Relaxed point defects in SrRh6As4 (P-6m2)

Each is one defect in a periodic cell, named by the atoms that it adds and removes. Nearby atoms may have rearranged, and its site needn't be the most stable one. Unless it was free, the lattice is the bulk crystal's, which may come from another functional.

One interstitial H atom (As8HRh12Sr2), relaxed in r2SCAN with the lattice free:
23
Lattice="-3.6088 -6.2593 -0.0185 7.2744 -0.0327 -0.0671 -0.0724 0.0649 7.7348" pbc="T T T"
Rh -1.425 -3.378 0.066
As 1.575 -5.109 1.798
Rh 3.645 -3.788 1.833
As -1.545 -5.096 1.887
As 0.042 -2.404 1.947
Rh 2.229 -1.292 1.877
Rh 5.102 -1.341 1.878
Rh 0.075 -5.861 3.663
Sr 3.578 -6.232 3.774
Rh 1.461 -3.357 3.805
As 3.706 -2.215 3.774
Rh -1.427 -3.424 3.947
H 2.219 -0.418 4.264
As 1.515 -5.072 5.711
Rh 5.016 -1.287 5.71
Rh 2.124 -1.198 5.705
Rh 3.57 -3.714 5.778
As -0.037 -2.36 5.78
As -1.633 -4.966 5.89
Rh -0.007 -5.813 7.62
Rh 1.384 -3.28 7.666
As 3.594 -2.053 7.681
Sr -0.091 -0.005 7.732
